Relaxed structures from a DFT study of a Ga dangling bond (backed by three N) near the interface of Al2O3 on Al0.25Ga0.75N(0001)

They can include metastable forms and reference structures, such as a clean host or a free molecule. Learned potentials proposed many of the starting structures, and made any amorphous part.

A reaction's end (Al71Ga56H5N75O79, charge +1), relaxed in r2SCAN:
286
Lattice="11.4785 0 0 -0.4415 11.47 0 -0.3357 -0.4538 23.5157" pbc="T T T"
N 3.488 0.887 0.015
N 5.575 3.178 0.035
N 2.528 3.998 0.122
N 10.947 4.795 0.122
N 7.842 5.495 0.069
N 0.797 10.091 0.063
N 0.352 1.683 0.201
N 8.72 2.399 0.157
N 4.709 6.29 0.209
N 6.917 8.594 0.189
N 6.533 0.164 0.319
N 1.732 7.08 0.28
N 10.038 7.845 0.331
N 3.945 9.329 0.257
N 9.11 10.923 0.333
Al 5.171 1.457 0.729
Ga 2.177 2.178 0.726
Ga 7.347 3.72 0.694
Ga 10.473 3.005 0.757
Ga 4.319 4.463 0.77
Ga 1.219 5.254 0.81
Ga 9.568 6.001 0.816
Ga 6.538 6.763 0.785
Al 3.483 7.573 0.849
Ga 2.561 10.623 0.761
Ga 10.953 11.339 0.81
Al 8.279 0.72 0.886
Ga 0.353 8.352 0.854
Ga 8.663 9.093 0.904
Al 5.662 9.836 0.864
N 5.166 1.391 2.674
N 2.147 2.166 2.701
N 10.509 2.966 2.71
N 7.392 3.723 2.692
N 4.311 4.486 2.729
N 6.518 6.795 2.74
N 3.392 7.556 2.735
N 2.546 10.666 2.722
N 8.235 0.681 2.765
N 1.234 5.3 2.762
N 9.606 6.01 2.769
N 0.389 8.303 2.796
N 8.719 9.088 2.821
N 5.655 9.89 2.751
N 10.943 11.369 2.754
Al 6.497 0.181 3.342
Al 3.437 0.929 3.335
Ga 5.633 3.19 3.322
Ga 2.543 3.972 3.344
Ga 3.863 9.361 3.346
Ga 0.36 1.695 3.355
Ga 8.729 2.472 3.357
Ga 10.945 4.742 3.383
Ga 7.826 5.498 3.361
Ga 4.747 6.28 3.352
Al 1.677 7.041 3.376
Ga 10.064 7.803 3.382
Ga 6.946 8.575 3.406
Ga 0.803 10.112 3.395
Ga 9.158 10.889 3.394
N 6.517 0.173 5.246
N 3.399 0.89 5.254
N 0.308 1.717 5.318
N 8.78 2.47 5.322
N 5.643 3.21 5.284
N 2.54 3.97 5.299
N 10.924 4.698 5.346
N 7.807 5.536 5.319
N 4.792 6.308 5.312
N 1.661 7.029 5.276
N 10.031 7.831 5.335
N 3.834 9.38 5.3
N 0.822 10.12 5.344
N 6.985 8.554 5.359
N 9.168 10.833 5.351
Ga 8.281 0.674 5.923
Ga 5.168 1.425 5.895
Ga 2.094 2.186 5.941
Ga 7.413 3.726 5.922
Ga 4.316 4.502 5.888
Ga 1.22 5.248 5.947
Ga 9.603 6.019 5.917
Al 6.526 6.798 5.909
Ga 3.426 7.574 5.912
Ga 0.343 8.32 5.933
Al 8.731 9.077 5.926
Ga 5.628 9.858 5.906
Al 2.547 10.626 5.921
Ga 11.388 -0.088 5.955
Al 10.5 2.951 5.951
N 5.153 1.441 7.85
N 4.269 4.489 7.833
N 6.532 6.798 7.801
N 8.752 9.086 7.827
N 2.565 10.599 7.826
N -0.056 -0.058 7.92
N 8.283 0.695 7.896
N 2.056 2.221 7.926
N 10.493 2.895 7.872
N 7.441 3.688 7.887
N 1.25 5.217 7.929
N 9.617 6.003 7.864
N 3.432 7.613 7.869
N 0.346 8.308 7.887
N 5.58 9.862 7.858
Ga 5.623 3.229 8.434
Ga 4.757 6.29 8.414
Ga 6.96 8.609 8.435
Ga 6.487 0.179 8.473
Ga 3.39 0.914 8.504
Al 0.332 1.68 8.54
Al 8.748 2.435 8.467
Al 2.572 3.962 8.476
Ga 10.907 4.715 8.5
Ga 7.841 5.519 8.465
Ga 1.679 7.045 8.499
Ga 10.058 7.782 8.501
Al 3.852 9.368 8.464
Ga 0.807 10.086 8.531
Ga 9.202 10.867 8.481
N 4.768 6.269 10.339
N 6.442 0.192 10.441
N 8.773 2.432 10.387
N 5.6 3.263 10.378
N 2.655 3.972 10.391
N 7.816 5.528 10.423
N 6.937 8.692 10.375
N 3.852 9.405 10.365
N 9.225 10.867 10.441
N 3.364 0.88 10.482
N 0.305 1.674 10.5
N 10.874 4.688 10.478
N 1.694 7.022 10.477
N 10.061 7.746 10.454
N 0.847 10.037 10.505
Ga 7.395 3.713 10.9
Ga 1.237 5.196 10.88
Ga 8.262 0.634 10.957
Ga 5.116 1.506 11.015
Al 10.472 2.927 11.04
Al 4.38 4.556 10.992
Ga 6.502 6.859 10.958
Ga 3.493 7.59 10.967
Ga 8.748 9.088 10.994
Al 5.586 9.895 10.984
Ga 2.089 2.224 11.063
Ga 0.341 8.246 11.134
Al 2.552 10.588 11.106
Ga -0.051 -0.19 11.182
Ga 9.543 6.001 11.179
H 8.13 0.294 12.51
O 7.345 3.363 12.745
O 1.181 5.002 12.715
O 6.602 7.341 12.727
O 5.337 9.917 12.729
O 4.759 2.002 12.848
O 4.741 4.748 12.764
O 3.88 7.486 12.773
O 9.072 8.951 12.82
O 10.421 3.006 12.872
O 2.584 10.768 12.906
O 1.89 2.428 12.993
O 9.003 6.085 13.028
O 0.24 7.876 13.042
O -0.267 10.749 13.009
H 8.516 0.691 13.5
Al 5.7 3.37 13.635
Al 8.158 7.639 13.556
Al 8.792 2.999 13.725
Al 0.549 3.585 13.667
Al 5.326 8.3 13.694
Al 4.003 6.045 13.794
Al 0.857 6.382 13.781
Al 4.161 10.737 13.836
Al 10.582 9.164 13.947
Al 3.339 2.147 13.982
Al 1.165 11.126 14.182
O 8.747 1.224 14.382
O -0.347 5.364 14.598
O 2.425 6.162 14.652
O 5.546 0.401 14.824
Al 9.359 5.731 14.831
O 6.97 8.576 14.753
O 4.209 3.481 14.864
O 5.115 6.779 14.914
O 4.25 9.308 14.869
O 3.123 0.663 14.987
O 9.609 7.617 14.989
O 0.508 0.79 15.089
O 6.786 2.878 15.081
O 9.068 3.959 15.103
O 0.741 9.628 15.116
O 9.47 10.202 15.099
Al 10.272 0.418 15.229
O 0.883 3.368 15.397
Al 6.986 1.098 15.489
O 7.53 5.853 15.536
Al 7.999 9.566 15.843
Al 6.512 7.244 16.012
Al 7.509 4.153 16.216
Al -0.098 4.76 16.335
Al 4.472 0.749 16.378
Al 2.368 6.359 16.421
O 7.303 11.088 16.375
O 10.237 1.397 16.646
Al 0.564 1.961 16.552
Al 4.341 3.855 16.607
Al 4.032 9.029 16.56
O 2.521 8.106 16.727
O 9.756 5.715 16.816
Al 0.99 9.107 16.779
O 0.747 6.17 16.87
Al 9.648 7.496 16.926
O 7.986 8.198 16.979
O 6.118 1.34 17.07
O 3.786 2.265 17.153
O 5.933 4.401 17.23
O 5.316 7.949 17.223
O 3.267 5.115 17.287
O 10.798 8.804 17.303
O 3.949 10.657 17.301
O -0.191 3.426 17.548
O 8.495 3.727 17.685
Al 9.618 2.409 17.945
Al 7.164 0.303 17.951
O 1.468 1.305 17.972
O 1.566 9.806 18.362
O 8.505 1.117 18.629
Al 9.083 5.27 18.575
Al 3.309 2.252 18.863
O 9.72 7.132 18.867
Al 5.067 7.582 18.949
Al 10.269 9.217 18.99
Al 1.514 -0.08 19.093
Al 5.896 4.552 19.066
O 5.901 10.705 19.082
O 2.113 3.591 19.211
O 8.668 10.032 19.196
Al 4.078 10.569 19.223
O -0.642 10.929 19.18
Al 0.284 3.373 19.339
Al 2.921 5.228 19.252
O 4.647 5.916 19.295
O 3.741 8.73 19.259
O 1.684 6.567 19.359
O 3.391 0.527 19.459
O 10.565 2.065 19.461
O 4.807 3.188 19.534
O 10.649 4.855 19.485
Al 1.944 8.371 19.531
Al 9.845 0.402 19.574
O 7.529 5.14 19.578
Al -0.181 6.582 19.702
Al 7.104 9.602 19.729
O 6.497 8.008 19.806
O 0.117 8.433 19.954
O 1.576 -0.343 21.015
O 6.713 1.988 21.216
O 0.54 3.53 21.217
O 3.04 5.039 21.174
O 3.978 10.531 21.187
O 9.287 0.532 21.292
O 2.045 8.59 21.348
O 3.398 2.204 21.411
Al 5.23 2.85 21.439
O 5.79 4.679 21.419
O 8.931 3.768 21.47
Al 7.587 5.051 21.523
O 10.81 6.288 21.461
O 7.225 9.679 21.497
Al 3.172 0.375 21.555
O 8.014 6.845 21.609
O 4.816 7.556 21.594
O 10.009 9.199 21.612
Al 0.469 9.521 21.632
Al 10.588 4.465 21.728
Al 8.327 2.04 21.78
Al 2.232 3.557 21.759
Al 6.618 7.992 21.761
Al 4.463 5.811 21.86
Al 3.666 8.921 21.909
Al 9.623 7.461 22.021
Al 8.737 10.398 22.032
H 0.01 1.206 22.694
H 6.228 -0.308 22.809
H 1.361 6.647 22.775

A reaction's end (Al71Ga56H5N75O79, charge +1), relaxed in r2SCAN:
286
Lattice="11.4785 0 0 -0.4415 11.47 0 -0.3357 -0.4538 23.5157" pbc="T T T"
N 3.488 0.886 0.021
N 5.575 3.178 0.046
N 2.526 3.999 0.126
N 10.944 4.795 0.121
N 7.839 5.495 0.073
N 0.797 10.091 0.067
N 0.35 1.683 0.205
N 8.718 2.399 0.159
N 4.707 6.29 0.209
N 6.916 8.595 0.193
N 6.532 0.164 0.326
N 1.73 7.08 0.282
N 10.035 7.845 0.335
N 3.944 9.329 0.26
N 9.109 10.923 0.338
Al 5.17 1.458 0.731
Ga 2.177 2.179 0.724
Ga 7.344 3.72 0.692
Ga 10.469 3.006 0.755
Ga 4.318 4.463 0.77
Ga 1.216 5.253 0.807
Ga 9.566 6 0.813
Ga 6.535 6.764 0.783
Al 3.481 7.573 0.847
Ga 2.561 10.623 0.761
Ga 10.952 11.339 0.811
Al 8.278 0.72 0.888
Ga 0.35 8.352 0.854
Ga 8.662 9.093 0.905
Al 5.66 9.837 0.866
N 5.164 1.39 2.682
N 2.144 2.166 2.704
N 10.506 2.967 2.714
N 7.391 3.723 2.698
N 4.308 4.487 2.733
N 6.515 6.796 2.742
N 3.39 7.556 2.737
N 2.543 10.666 2.726
N 8.232 0.681 2.772
N 1.231 5.301 2.763
N 9.604 6.011 2.771
N 0.386 8.304 2.798
N 8.717 9.09 2.826
N 5.653 9.891 2.757
N 10.94 11.369 2.759
Al 6.495 0.182 3.346
Al 3.434 0.929 3.335
Ga 5.63 3.192 3.32
Ga 2.54 3.973 3.341
Ga 3.859 9.361 3.345
Ga 0.358 1.696 3.354
Ga 8.727 2.473 3.359
Ga 10.943 4.744 3.38
Ga 7.824 5.5 3.359
Ga 4.744 6.281 3.351
Al 1.674 7.041 3.374
Ga 10.062 7.803 3.381
Ga 6.944 8.575 3.406
Ga 0.801 10.111 3.395
Ga 9.155 10.89 3.397
N 6.515 0.174 5.258
N 3.396 0.892 5.257
N 0.305 1.718 5.32
N 8.776 2.469 5.333
N 5.638 3.211 5.287
N 2.536 3.972 5.3
N 10.921 4.7 5.346
N 7.804 5.539 5.319
N 4.788 6.31 5.314
N 1.657 7.03 5.276
N 10.027 7.832 5.338
N 3.83 9.381 5.302
N 0.818 10.121 5.347
N 6.982 8.555 5.364
N 9.163 10.835 5.363
Ga 8.278 0.675 5.93
Ga 5.162 1.429 5.894
Ga 2.091 2.188 5.942
Al 10.502 2.954 5.948
Ga 7.406 3.732 5.917
Ga 4.311 4.504 5.887
Ga 1.216 5.25 5.947
Ga 9.6 6.019 5.918
Al 6.522 6.799 5.909
Ga 3.421 7.573 5.91
Ga 0.34 8.32 5.933
Al 8.727 9.075 5.927
Ga 5.622 9.855 5.905
Al 2.543 10.627 5.921
Ga 11.387 -0.086 5.955
N 4.265 4.49 7.833
N 6.528 6.801 7.802
N 8.748 9.084 7.834
N 2.56 10.601 7.826
N -0.059 -0.057 7.926
N 8.278 0.697 7.934
N 5.145 1.444 7.854
N 2.05 2.222 7.927
N 10.495 2.9 7.87
N 7.434 3.696 7.884
N 1.247 5.218 7.93
N 9.612 6.003 7.866
N 3.426 7.612 7.867
N 0.342 8.308 7.887
N 5.573 9.861 7.864
Al 8.751 2.463 8.444
Ga 5.618 3.235 8.436
Ga 4.751 6.292 8.414
Ga 6.954 8.606 8.44
Ga 6.458 0.175 8.46
Ga 3.38 0.915 8.509
Al 0.33 1.684 8.546
Al 2.568 3.964 8.479
Ga 10.907 4.72 8.506
Ga 7.836 5.524 8.47
Ga 1.674 7.045 8.503
Ga 10.059 7.777 8.506
Al 3.84 9.364 8.463
Ga 0.806 10.083 8.533
Ga 9.213 10.853 8.472
N 4.763 6.272 10.337
N 8.775 2.45 10.382
N 5.599 3.264 10.377
N 2.652 3.973 10.393
N 7.811 5.53 10.426
N 6.93 8.696 10.378
N 3.839 9.403 10.361
N 6.438 0.195 10.474
N 3.361 0.88 10.483
N 0.3 1.674 10.502
N 10.869 4.688 10.482
N 1.687 7.023 10.479
N 10.057 7.749 10.455
N 0.837 10.038 10.501
N 9.212 10.871 10.476
Ga 8.258 0.653 10.721
Ga 7.385 3.725 10.925
Ga 1.234 5.196 10.89
Ga 5.096 1.524 11.035
Al 4.378 4.559 10.994
Ga 6.494 6.857 10.969
Ga 3.484 7.586 10.977
Ga 8.739 9.071 11.011
Al 5.563 9.876 10.986
Ga 2.084 2.227 11.075
Al 10.478 2.931 11.066
Ga 0.336 8.247 11.149
Al 2.542 10.587 11.111
Ga -0.041 -0.182 11.2
Ga 9.54 6.002 11.19
O 7.345 3.311 12.738
O 1.18 4.996 12.719
O 6.597 7.351 12.728
O 5.307 9.917 12.727
H 7.142 11.029 12.735
O 4.76 4.757 12.754
O 3.877 7.478 12.777
O 9.074 8.935 12.824
H 8.267 -0.165 12.888
O 4.736 2.015 12.851
O 10.414 2.988 12.88
O 2.568 10.763 12.901
O 1.876 2.427 12.993
O 8.999 6.088 13.021
O 0.239 7.868 13.046
O -0.263 10.728 12.997
Al 5.698 3.373 13.639
Al 8.155 7.631 13.572
Al 0.525 3.584 13.682
Al 5.316 8.3 13.709
Al 8.773 2.896 13.77
Al 4.005 6.034 13.803
Al 0.856 6.375 13.79
Al 4.134 10.755 13.857
Al 3.32 2.161 13.995
Al 10.578 9.165 13.966
Al 1.142 11.134 14.185
O 8.708 1.249 14.471
O -0.347 5.342 14.592
O 2.425 6.163 14.655
O 5.582 0.4 14.805
O 4.173 3.519 14.849
Al 9.354 5.711 14.821
O 6.972 8.573 14.756
O 5.113 6.782 14.918
O 4.242 9.313 14.873
O 3.145 0.651 14.969
O 9.617 7.606 14.988
O 0.468 0.795 15.064
O 6.739 2.912 15.077
O 9.053 3.957 15.086
O 0.745 9.629 15.115
O 9.482 10.2 15.102
Al 10.186 0.455 15.213
Al 7.079 1.086 15.421
O 0.887 3.356 15.406
O 7.533 5.858 15.523
Al 8.018 9.553 15.848
Al 6.518 7.242 16.019
Al 7.506 4.149 16.202
Al -0.098 4.749 16.339
Al 4.546 0.758 16.36
Al 2.37 6.359 16.425
O 7.308 11.043 16.396
Al 0.554 1.936 16.552
Al 4.352 3.863 16.596
Al 4.037 9.037 16.569
O 10.276 1.339 16.711
O 2.525 8.107 16.733
O 9.759 5.701 16.816
Al 0.993 9.109 16.777
O 0.745 6.168 16.859
Al 9.657 7.48 16.926
O 6.176 1.354 17.025
O 7.995 8.177 16.979
O 3.822 2.261 17.128
O 5.935 4.424 17.228
O 5.319 7.952 17.226
O 3.269 5.114 17.29
O 10.805 8.794 17.303
O 3.97 10.671 17.3
O -0.195 3.419 17.552
O 8.494 3.717 17.68
Al 7.177 0.302 17.933
O 1.507 1.318 17.978
Al 9.617 2.397 17.95
O 1.571 9.809 18.36
O 8.502 1.116 18.649
Al 9.082 5.258 18.57
Al 3.274 2.237 18.814
O 9.726 7.122 18.865
Al 5.07 7.586 18.951
Al 10.277 9.22 18.982
Al 1.524 -0.08 19.097
Al 5.891 4.551 19.059
O 5.909 10.719 19.086
O 2.108 3.591 19.209
O 8.679 10.027 19.211
Al 4.091 10.578 19.223
O -0.633 10.932 19.177
Al 0.282 3.372 19.341
Al 2.924 5.224 19.251
O 4.647 5.922 19.302
O 3.745 8.738 19.26
O 1.685 6.566 19.356
O 3.397 0.53 19.469
O 10.568 2.064 19.473
O 4.79 3.191 19.524
O 10.646 4.85 19.497
Al 1.947 8.372 19.528
Al 9.85 0.4 19.575
O 7.526 5.134 19.579
Al -0.181 6.581 19.703
Al 7.107 9.612 19.731
O 6.497 8.018 19.81
O 0.119 8.435 19.956
O 1.58 -0.343 21.02
O 6.707 1.989 21.221
O 0.543 3.529 21.222
O 3.038 5.04 21.177
O 3.984 10.533 21.194
O 9.292 0.531 21.298
O 2.047 8.589 21.349
O 3.401 2.205 21.43
Al 5.221 2.849 21.419
O 5.786 4.675 21.421
O 8.927 3.766 21.474
Al 7.583 5.048 21.517
O 10.812 6.29 21.465
O 7.227 9.682 21.503
Al 3.177 0.378 21.553
O 8.012 6.844 21.612
O 4.818 7.558 21.599
O 10.014 9.199 21.624
Al 0.47 9.519 21.631
Al 10.586 4.465 21.719
Al 8.324 2.038 21.776
Al 2.234 3.555 21.759
Al 6.619 7.994 21.759
Al 4.462 5.811 21.857
Al 3.668 8.924 21.909
Al 9.622 7.461 22.022
Al 8.741 10.398 22.034
H 0.007 1.205 22.699
H 6.227 -0.308 22.815
H 1.359 6.648 22.777

A reaction's end (Al71Ga56H5N75O79, charge +1), relaxed in r2SCAN:
286
Lattice="11.4785 0 0 -0.4415 11.47 0 -0.3357 -0.4538 23.5157" pbc="T T T"
N 3.487 0.885 0.019
N 5.573 3.178 0.039
N 2.526 3.999 0.126
N 10.944 4.794 0.122
N 7.838 5.494 0.068
N 0.797 10.089 0.065
N 0.35 1.682 0.2
N 8.717 2.399 0.155
N 4.707 6.289 0.209
N 6.916 8.593 0.188
N 6.531 0.163 0.32
N 1.73 7.079 0.28
N 10.035 7.843 0.331
N 3.943 9.326 0.259
N 9.11 10.922 0.335
Al 5.17 1.457 0.729
Ga 2.176 2.178 0.724
Ga 7.344 3.719 0.689
Ga 10.469 3.004 0.753
Ga 4.318 4.462 0.77
Ga 1.216 5.253 0.808
Ga 9.564 6 0.814
Ga 6.535 6.763 0.783
Al 3.48 7.571 0.848
Ga 2.56 10.622 0.761
Ga 10.952 11.338 0.808
Al 8.278 0.719 0.884
Ga 0.35 8.351 0.854
Ga 8.661 9.092 0.902
Al 5.66 9.836 0.862
N 5.164 1.392 2.676
N 2.145 2.167 2.701
N 10.507 2.967 2.71
N 7.39 3.725 2.692
N 4.308 4.487 2.731
N 6.516 6.796 2.74
N 3.389 7.556 2.736
N 2.544 10.666 2.723
N 8.233 0.682 2.765
N 1.232 5.302 2.761
N 9.604 6.011 2.769
N 0.387 8.304 2.796
N 8.717 9.089 2.82
N 5.653 9.89 2.751
N 10.941 11.369 2.753
Al 6.494 0.182 3.339
Al 3.434 0.93 3.333
Ga 5.631 3.192 3.319
Ga 2.54 3.973 3.341
Ga 3.86 9.361 3.344
Ga 0.358 1.695 3.351
Ga 8.727 2.474 3.354
Ga 10.943 4.745 3.377
Ga 7.824 5.5 3.359
Ga 4.744 6.281 3.35
Al 1.675 7.042 3.375
Ga 10.062 7.805 3.381
Ga 6.945 8.577 3.404
Ga 0.801 10.112 3.394
Ga 9.156 10.889 3.39
N 6.513 0.175 5.243
N 3.397 0.892 5.253
N 0.307 1.717 5.314
N 8.777 2.474 5.322
N 5.64 3.212 5.284
N 2.538 3.973 5.298
N 10.923 4.703 5.342
N 7.805 5.541 5.32
N 4.789 6.312 5.312
N 1.659 7.032 5.277
N 10.028 7.836 5.336
N 3.831 9.382 5.298
N 0.818 10.123 5.344
N 9.166 10.835 5.348
N 6.984 8.558 5.359
Ga 8.279 0.674 5.916
Ga 5.165 1.427 5.89
Ga 2.092 2.188 5.938
Al 10.504 2.956 5.94
Ga 7.409 3.731 5.914
Ga 4.312 4.506 5.883
Ga 1.218 5.251 5.946
Ga 9.604 6.023 5.912
Al 6.522 6.804 5.905
Ga 3.423 7.577 5.911
Ga 0.341 8.323 5.932
Al 8.729 9.082 5.927
Ga 5.624 9.861 5.903
Al 2.543 10.627 5.918
Ga 11.383 -0.086 5.955
N 5.149 1.443 7.847
N 4.265 4.494 7.832
N 6.527 6.808 7.799
N 8.749 9.094 7.832
N 2.56 10.601 7.823
N -0.065 -0.057 7.923
N 8.28 0.697 7.887
N 2.054 2.225 7.923
N 10.502 2.903 7.857
N 7.436 3.699 7.888
N 1.25 5.221 7.931
N 9.62 6.01 7.862
N 3.43 7.617 7.87
N 0.344 8.311 7.886
N 5.576 9.867 7.854
Al 8.759 2.44 8.432
Ga 5.613 3.23 8.418
Ga 7.842 5.539 8.445
Ga 4.753 6.295 8.414
Ga 6.956 8.619 8.435
Ga 6.485 0.182 8.47
Ga 3.384 0.914 8.496
Al 0.33 1.682 8.534
Al 2.57 3.965 8.476
Ga 10.909 4.719 8.499
Ga 1.676 7.05 8.5
Ga 10.057 7.79 8.503
Al 3.849 9.372 8.463
Ga 0.803 10.089 8.531
Ga 9.192 10.876 8.494
N 8.788 2.459 10.332
N 4.767 6.27 10.342
N 6.436 0.196 10.433
N 5.607 3.263 10.381
N 2.662 3.973 10.395
N 7.818 5.55 10.417
N 6.931 8.699 10.374
N 3.847 9.41 10.363
N 3.354 0.882 10.475
N 0.301 1.673 10.49
N 10.879 4.695 10.483
N 1.692 7.027 10.478
N 10.058 7.756 10.455
N 0.84 10.04 10.501
N 9.203 10.882 10.467
Ga 7.418 3.732 10.765
Ga 1.243 5.201 10.885
Ga 8.258 0.659 10.979
Ga 5.096 1.499 11.002
Al 10.476 2.929 11.031
Al 4.387 4.559 10.997
Ga 6.494 6.874 10.958
Ga 3.49 7.597 10.968
Ga 8.74 9.092 11.007
Al 5.58 9.902 10.986
Ga 2.079 2.225 11.058
Ga 0.338 8.251 11.142
Al 2.544 10.588 11.108
Ga -0.058 -0.19 11.193
Ga 9.551 6.011 11.183
H 8.064 0.808 12.53
H 7.348 2.162 12.506
O 7.391 3.144 12.704
O 1.202 4.999 12.718
O 6.597 7.339 12.727
O 5.335 9.923 12.729
O 4.728 2.02 12.849
O 4.777 4.763 12.776
O 3.882 7.494 12.772
O 9.065 8.94 12.826
O 10.454 2.97 12.871
O 2.583 10.775 12.903
O 1.871 2.414 12.984
O 8.985 6.068 13.017
O 0.231 7.861 13.041
O -0.256 10.717 12.998
Al 8.154 7.628 13.564
Al 5.577 3.381 13.712
Al 0.56 3.585 13.676
Al 5.333 8.31 13.701
Al 8.922 2.834 13.821
Al 3.998 6.064 13.8
Al 0.852 6.375 13.788
Al 4.159 10.746 13.845
Al 3.29 2.119 13.993
Al 10.573 9.162 13.957
Al 1.14 11.117 14.187
O 8.725 1.259 14.602
O -0.347 5.324 14.581
O 2.423 6.171 14.653
O 5.568 0.415 14.81
Al 9.354 5.714 14.821
O 6.972 8.562 14.756
O 4.11 3.495 14.865
O 5.11 6.781 14.921
O 4.256 9.315 14.874
O 3.125 0.639 14.992
O 9.617 7.592 14.981
O 0.468 0.779 15.08
O 6.696 2.936 15.056
O 9.036 3.962 15.077
O 0.745 9.614 15.115
O 9.481 10.175 15.124
Al 10.201 0.414 15.279
Al 7.068 1.081 15.442
O 0.892 3.345 15.405
O 7.526 5.851 15.525
Al 8.005 9.542 15.854
Al 6.515 7.237 16.02
Al 7.485 4.149 16.2
Al -0.091 4.748 16.337
Al 4.534 0.753 16.369
Al 2.371 6.366 16.424
O 7.282 11.022 16.412
Al 0.569 1.929 16.568
Al 4.329 3.855 16.614
Al 4.043 9.038 16.568
O 2.531 8.11 16.732
O 10.312 1.301 16.77
O 9.761 5.694 16.806
O 0.741 6.18 16.841
Al 0.992 9.102 16.778
Al 9.659 7.475 16.924
O 6.177 1.361 17.03
O 7.993 8.162 16.977
O 3.817 2.251 17.144
O 5.92 4.415 17.228
O 5.319 7.95 17.228
O 3.254 5.113 17.291
O 10.804 8.791 17.304
O 3.974 10.669 17.306
O -0.191 3.417 17.549
O 8.491 3.711 17.664
Al 7.169 0.301 17.944
O 1.515 1.321 18.001
Al 9.616 2.395 17.958
O 1.569 9.806 18.361
Al 9.08 5.254 18.563
O 8.495 1.119 18.654
Al 3.269 2.23 18.832
O 9.723 7.114 18.857
Al 5.067 7.583 18.952
Al 10.277 9.222 18.982
Al 1.524 -0.087 19.107
Al 5.885 4.547 19.065
O 5.906 10.718 19.097
O 2.105 3.593 19.212
O 8.677 10.027 19.201
Al 4.091 10.571 19.233
O -0.633 10.931 19.184
Al 0.28 3.372 19.344
Al 2.919 5.224 19.256
O 4.643 5.919 19.297
O 1.679 6.564 19.35
O 3.742 8.734 19.262
O 3.399 0.52 19.477
O 10.562 2.069 19.481
O 4.786 3.187 19.527
O 10.645 4.848 19.486
Al 1.944 8.368 19.529
Al 9.849 0.4 19.573
O 7.525 5.127 19.57
Al -0.186 6.577 19.701
Al 7.108 9.608 19.73
O 6.496 8.014 19.807
O 0.114 8.43 19.953
O 1.58 -0.349 21.023
O 6.707 1.99 21.217
O 0.54 3.533 21.222
O 3.036 5.041 21.177
O 3.983 10.526 21.199
O 9.29 0.528 21.295
O 2.044 8.583 21.348
O 3.395 2.203 21.425
Al 5.22 2.847 21.424
O 5.785 4.676 21.413
O 8.927 3.766 21.471
Al 7.584 5.046 21.516
O 10.808 6.286 21.461
O 7.229 9.677 21.5
Al 3.177 0.373 21.557
O 8.011 6.841 21.606
O 4.816 7.554 21.595
O 10.013 9.196 21.62
Al 0.468 9.515 21.634
Al 10.584 4.463 21.726
Al 8.324 2.037 21.774
Al 2.231 3.556 21.761
Al 6.618 7.992 21.759
Al 4.462 5.81 21.859
Al 3.665 8.917 21.911
Al 9.62 7.458 22.02
Al 8.741 10.396 22.033
H 0.008 1.206 22.694
H 6.224 -0.309 22.81
H 1.358 6.647 22.775
